Relaxed structures from a DFT study of amorphous Cu65O35; melt-quenched

They can include metastable forms, forms that only their symmetry keeps from distorting, and reference structures, such as a clean host or a free molecule. Many lattices were held, and may come from another functional. Learned potentials proposed many of the starting structures, and made any amorphous part.

A cell of the glass (91 Cu and 49 O atoms), relaxed in PBEsol with its volume free:
140
Lattice="12.0804 0 0 0 12.0804 0 0 0 12.0804" pbc="T T T"
Cu 1.899 1.803 0.067
Cu 6.827 0.447 0.225
Cu 4.162 11.775 0.337
O 8.057 1.782 0.449
Cu 1.202 4.866 0.489
Cu 11.202 1.305 0.594
Cu 9.856 11.086 0.607
O 2.515 0.29 0.891
Cu 7.975 5.506 0.86
Cu 1.586 10.77 0.894
Cu 4.32 9.163 1.102
O 4.431 2.712 1.221
O 0.312 9.443 1.197
Cu 4.252 6.336 1.342
Cu 5.647 4.047 1.605
O 6.425 5.703 1.794
Cu 1.142 7.73 1.763
O 8.869 10.158 1.784
O 11.065 2.496 1.955
Cu 8.291 2.473 2.1
Cu 11.807 5.812 2.156
Cu 7.119 9.975 2.153
Cu 2.854 3.112 2.305
Cu 0.501 3.498 2.348
Cu 5.067 1.412 2.382
Cu 2.133 5.556 2.527
Cu 11.876 10.765 2.503
O 5.366 9.63 2.556
Cu 2.531 0.428 2.793
Cu 10.233 1.207 2.992
O 3.808 6.361 3.164
Cu 4.75 8 3.301
Cu 9.433 5.011 3.377
Cu 7.148 5.95 3.429
Cu 7.448 0.1 3.526
O 11.93 0.307 3.463
Cu 9.496 10.044 3.5
Cu 4.262 10.948 3.506
O 8.497 3.414 3.641
O 10.757 6.27 3.634
O 1.285 8.332 3.606
Cu 2.036 10.087 3.603
O 5.636 0.259 3.697
Cu 4.353 4.72 3.87
O 9.22 12.05 3.939
Cu 6.644 3.237 3.96
Cu 1.012 1.744 4.144
Cu 11.702 8.765 4.295
Cu 1.972 4.05 4.425
Cu 3.447 2.032 4.459
Cu 11.584 4.839 4.501
Cu 1.887 7.018 4.731
O 4.972 3.201 4.786
O 8.005 6.133 5.027
Cu 8.989 7.675 4.952
O 10.056 9.162 5.032
Cu 12.007 11.489 5.058
Cu 2.567 11.896 5.113
O 0.268 3.298 5.19
O 5.256 8.502 5.188
Cu 6.051 1.011 5.445
Cu 8.613 3.529 5.503
Cu 6.407 7.025 5.533
Cu 8.591 0.781 5.601
O 2.356 5.529 5.724
Cu 3.806 9.488 5.71
Cu 6.698 9.442 5.877
Cu 11.086 2.287 6.014
Cu 5.528 4.242 6.223
O 3.436 1.253 6.288
O 2.363 10.406 6.392
Cu 0.921 9.175 6.544
Cu 0.757 5.543 6.718
Cu 9.875 10.46 6.67
O 11.713 10.728 6.725
O 10.052 0.999 6.779
O 8.03 10.22 6.878
Cu 7.247 2.159 7.128
O 5.966 5.808 7.103
O 0.143 7.584 7.186
Cu 4.533 0.173 7.304
O 8.228 3.801 7.311
Cu 3.107 4.83 7.262
Cu 7.064 11.853 7.295
Cu 2.181 1.529 7.59
Cu 12.063 0.173 7.704
Cu 9.904 4.353 7.732
Cu 7.58 6.333 7.824
Cu 8.502 8.702 7.838
Cu 4.675 6.76 7.939
O 11.595 4.975 7.966
Cu 5.142 2.622 8.122
Cu 1.739 7.528 8.131
Cu 2.274 11.03 8.138
Cu 0.152 3.257 8.216
O 5.496 10.893 8.155
Cu 4.384 9.45 8.331
O 9.135 7.085 8.413
Cu 9.96 1.781 8.453
Cu 11.3 8.271 8.626
O 0.706 1.581 8.688
O 3.877 3.99 8.709
O 3.45 7.904 8.697
Cu 7.409 4.023 8.964
O 8.672 0.321 9.178
Cu 9.643 10.834 9.402
Cu 6.967 1.094 9.464
Cu 0.199 5.766 9.475
Cu 3.557 0.707 9.819
O 5.179 1.642 9.849
Cu 2.57 3.518 9.901
O 2.091 11.616 9.891
O 10.704 9.39 9.986
Cu 5.562 11.05 9.976
Cu 9.119 6.409 10.108
O 10.122 2.461 10.185
Cu 4.698 4.86 10.205
Cu 4.074 7.273 10.336
O 6.596 4.483 10.51
Cu 11.866 2.793 10.702
Cu 0.434 11.92 10.698
Cu 2.774 10.181 10.787
Cu 9.641 4.058 10.885
Cu 9.195 8.772 10.881
Cu 8.94 0.944 11.021
O 0.811 6.221 11.138
O 1.431 3.368 11.319
O 10.825 12.059 11.446
Cu 4.786 2.249 11.551
Cu 7.258 3.183 11.59
O 4.718 6.13 11.635
Cu 6.362 6.986 11.575
Cu 1.909 7.586 11.556
Cu 11.658 9.473 11.585
O 3.353 8.704 11.68
O 9.401 5.638 11.804
Cu 11.172 6.101 11.777
O 7.788 8.086 11.784
Cu 6.75 9.552 11.81
O 5.774 11.11 11.807

A cell of the glass (91 Cu and 49 O atoms), relaxed in PBEsol with its volume free:
140
Lattice="12.0744 0 0 0 12.0744 0 0 0 12.0744" pbc="T T T"
Cu 3.326 4.337 0.217
O 9.017 5.709 0.202
Cu 7.423 0.938 0.277
Cu 11.857 7.999 0.271
Cu 1.879 0.474 0.364
Cu 5.132 1.809 0.557
O 5.17 3.802 0.552
O 11.306 11.76 0.624
Cu 10.132 4.316 0.844
Cu 9.17 8.666 0.821
Cu 6.642 8.223 0.861
Cu 2.026 6.951 1.068
O 8.916 1.437 1.308
Cu 11.201 1.404 1.286
Cu 5.648 5.399 1.281
Cu 7.568 10.625 1.454
O 10.599 7.653 1.608
Cu 4.827 10.082 1.595
Cu 0.898 3.453 1.732
Cu 10.077 10.817 1.706
Cu 8.191 5.451 1.843
O 11.17 3.135 1.915
Cu 1.969 9.877 1.924
O 2.657 3.901 1.972
O 1.977 11.717 1.995
Cu 8.152 2.874 2.142
O 5.844 7.063 2.077
Cu 3.709 0.31 2.234
Cu 4.124 7.648 2.39
O 2.332 8.146 2.431
O 4.988 1.628 2.524
Cu 11.332 8.918 2.738
Cu 8.621 0.386 2.796
Cu 10.266 6.484 3.003
O 7.455 4.3 3.115
Cu 8.86 9.532 3.243
Cu 3.48 2.529 3.31
O 4.96 10.634 3.317
Cu 10.458 4.024 3.38
Cu 6.961 7.766 3.411
Cu 2.105 4.899 3.455
Cu 5.772 4.154 3.8
O 0.262 9.979 3.826
Cu 6.636 11.17 3.782
Cu 1.694 11.69 3.834
Cu 1.754 7.217 3.901
Cu 0.223 1.973 4.011
Cu 11.202 11.423 4.083
Cu 5.662 1.513 4.229
O 10.693 1.086 4.448
O 1.861 2.837 4.372
Cu 4.794 9.117 4.368
O 8.246 11.76 4.496
O 9.999 5.412 4.578
Cu 8.073 3.534 4.685
O 4.203 4.02 4.722
Cu 4.161 5.874 4.711
O 8.048 8.569 4.666
Cu 11.779 5.639 4.946
Cu 8.887 6.923 4.974
O 1.521 5.806 5.06
Cu 0.584 8.996 5.328
Cu 8.782 1.249 5.394
O 4.495 7.556 5.352
Cu 2.219 1.346 5.51
Cu 8.943 10.514 5.654
O 1.923 11.569 5.699
O 5.96 1.539 6.036
Cu 1.825 3.731 6.023
Cu 6.204 7.105 6
Cu 3.517 10.749 6.049
O 5.227 10.027 6.137
Cu 11.245 1.548 6.171
Cu 5.8 11.766 6.23
O 8.61 2.871 6.337
Cu 4.967 4.197 6.417
O 7.825 6.511 6.681
Cu 8.257 4.678 6.847
Cu 3.789 7.303 7.046
O 0.777 8.198 6.984
Cu 4.439 1.712 7.09
O 9.464 9.533 7.111
Cu 1.183 6.413 7.229
Cu 11.073 8.676 7.185
Cu 0.892 11.278 7.195
Cu 7.445 1.952 7.491
Cu 11.634 4.525 7.647
O 1.426 4.616 7.608
O 11.727 2.379 7.73
Cu 7.72 9.051 7.651
Cu 2.12 9.161 7.902
Cu 5.391 9.207 7.875
Cu 1.423 1.841 7.976
O 5.676 4.774 7.999
O 9.868 4.93 7.967
Cu 7.139 6.737 8.401
Cu 9.415 10.872 8.406
O 3.206 1.656 8.459
O 3.579 10.105 8.536
O 6.48 0.878 8.649
O 11.888 10.979 8.631
Cu 3.318 11.904 8.597
Cu 10.186 6.593 8.683
O 2.995 7.34 8.719
Cu 10.639 1.334 8.769
Cu 6.783 11.094 8.773
Cu 7.025 4.046 8.994
Cu 2.109 4.126 9.236
Cu 4.571 4.233 9.341
Cu 4.711 7.254 9.461
Cu 11.501 9.387 9.513
O 9.398 0.206 9.607
Cu 10.038 4.19 9.687
Cu 0.706 0.015 9.783
O 10.31 8.014 9.805
Cu 6.878 8.912 9.9
Cu 8.418 1.755 9.984
O 6.424 7.001 10.127
Cu 4.627 9.925 10.1
Cu 2.411 6.504 10.234
Cu 5.934 1.061 10.427
O 8.127 3.533 10.373
O 3.33 3.623 10.529
Cu 3.57 1.672 10.597
O 1.581 1.252 10.826
Cu 0.144 2.384 11.044
O 0.787 8.842 11.016
Cu 10.383 12.05 11.132
O 11.002 3.768 11.224
Cu 9.853 6.908 11.155
Cu 6.67 10.97 11.255
Cu 0.392 4.863 11.444
Cu 7.42 6.085 11.374
Cu 6.622 3.584 11.488
Cu 2.505 9.212 11.583
O 1.974 5.696 11.83
Cu 4.378 11.775 11.833
O 7.669 9.382 11.896
O 4.227 9.775 11.948
Cu 0.242 10.418 11.894

A cell of the glass (91 Cu and 49 O atoms), relaxed in PBEsol with its volume free:
140
Lattice="12.0268 0 0 0 12.0268 0 0 0 12.0268" pbc="T T T"
Cu 10.884 6.071 0.015
Cu 6.5 1.542 0.092
Cu 11.619 3.544 0.096
O 10.49 2.051 0.167
O 9.086 6.359 0.241
O 6.057 7.775 0.23
O 1.081 0.135 0.284
Cu 1.682 1.84 0.421
Cu 2.798 8.013 0.54
Cu 8.316 10.535 0.45
O 2.635 3.35 0.628
Cu 5.104 9.3 0.591
O 3.927 10.693 0.853
Cu 1.651 5.913 1.044
Cu 4.605 3.123 1.111
Cu 8.81 7.934 1.248
Cu 12 11.008 1.227
Cu 0.294 8.074 1.371
Cu 6.584 4.619 1.486
O 10.99 9.491 1.54
O 7.547 1.181 1.588
Cu 9.158 5.134 1.737
Cu 11.121 1.666 1.845
Cu 4.414 5.572 1.973
O 2.983 6.868 1.975
Cu 6.368 7.444 2.025
O 8.313 9.601 2.016
Cu 2.406 3.725 2.415
Cu 5.932 1.447 2.491
Cu 8.348 2.554 2.485
Cu 4.605 11.057 2.547
O 9.555 6.817 2.782
O 4.272 2.164 2.943
Cu 7.019 10.521 3.01
Cu 9.88 9.807 3.082
O 9.222 4.005 3.258
Cu 1.703 7.182 3.296
Cu 5.317 3.787 3.418
Cu 1.206 9.835 3.409
Cu 11.164 7.107 3.543
O 3.037 10.086 3.477
O 11.627 1.599 3.592
O 5.864 11.801 3.701
O 6.873 7.515 3.793
Cu 11.564 11.764 3.829
Cu 7.524 4.511 4.016
O 11.482 9.916 4.082
O 2.376 3.775 4.243
Cu 5.719 6.026 4.174
Cu 3.537 8.559 4.365
Cu 8.787 6.763 4.461
O 8.628 10.248 4.49
Cu 1.153 1.518 4.596
Cu 10.091 1.831 4.605
Cu 3.263 5.345 4.607
O 0.545 7.446 4.705
Cu 2.779 11.462 4.674
Cu 4.082 2.339 4.85
Cu 10.202 4.327 4.795
Cu 6.098 8.826 4.799
Cu 6.721 2.287 4.886
O 4.078 6.941 5.064
Cu 8.538 11.948 5.123
Cu 0.886 3.912 5.262
O 2.688 1.063 5.497
O 8.479 1.734 5.507
Cu 5.882 11.951 5.554
Cu 11.855 6.049 5.704
Cu 11.698 9.02 5.72
Cu 5.582 4.252 5.84
Cu 8.567 8.894 5.764
O 5.311 10.038 5.933
O 11.69 11.917 6.003
O 11.387 4.314 6.222
O 8.448 7.073 6.281
O 4.041 3.146 6.628
Cu 3.561 10.042 6.657
Cu 10.326 10.895 6.769
Cu 6.95 6.203 6.894
Cu 4.178 7.026 6.9
Cu 1.014 10.998 6.903
Cu 5.372 1.952 7.111
Cu 11.454 1.226 7.217
Cu 2.652 1.296 7.342
Cu 8.261 2.133 7.281
O 11.732 8.108 7.331
O 6.229 0.323 7.415
Cu 9.569 6.184 7.445
O 8.954 9.882 7.517
Cu 2.855 4.128 7.621
O 5.634 5.158 7.609
Cu 7.745 11.282 7.61
Cu 5.743 9.584 7.668
Cu 0.902 6.867 7.881
O 2.229 10.109 8.004
Cu 0.101 4.064 8.192
O 1.626 5.259 8.412
Cu 11.629 9.611 8.419
Cu 6.574 3.844 8.514
Cu 2.866 8.425 8.527
O 11.271 2.384 8.621
O 10.492 5.27 8.779
O 4.089 7.05 8.762
Cu 8.594 8.579 8.789
O 7.949 2.688 9.023
Cu 9.191 4.049 9.127
O 11.42 11.315 9.147
Cu 2.66 11.593 9.12
Cu 5.718 0.58 9.184
O 2.785 1.462 9.233
Cu 0.998 1.915 9.152
Cu 5.918 7.313 9.192
Cu 4.451 5.229 9.375
O 5.807 9.361 9.487
Cu 10.764 6.871 9.603
Cu 4.165 2.8 9.664
O 7.718 7.23 9.704
Cu 8.148 1.241 10.139
O 11.077 8.601 10.09
Cu 7.036 10.569 10.135
Cu 9.868 11.358 10.102
Cu 1.243 5.251 10.212
Cu 10.759 1.916 10.349
Cu 4.157 9.77 10.256
Cu 0.3 11.838 10.645
Cu 7.827 5.693 10.749
Cu 0.807 8.626 10.675
O 5.206 1.366 10.771
Cu 5.793 3.966 11.002
O 2.578 8.985 11.028
O 8.289 11.637 11.01
Cu 7.699 8.474 11.25
Cu 3.427 4.537 11.395
Cu 5.164 6.23 11.62
Cu 4.552 11.93 11.679
O 7.494 4.19 11.824
Cu 10.509 9.143 11.778
Cu 2.17 10.698 11.78
O 0.464 5.161 11.882
Cu 8.962 3.099 12.013
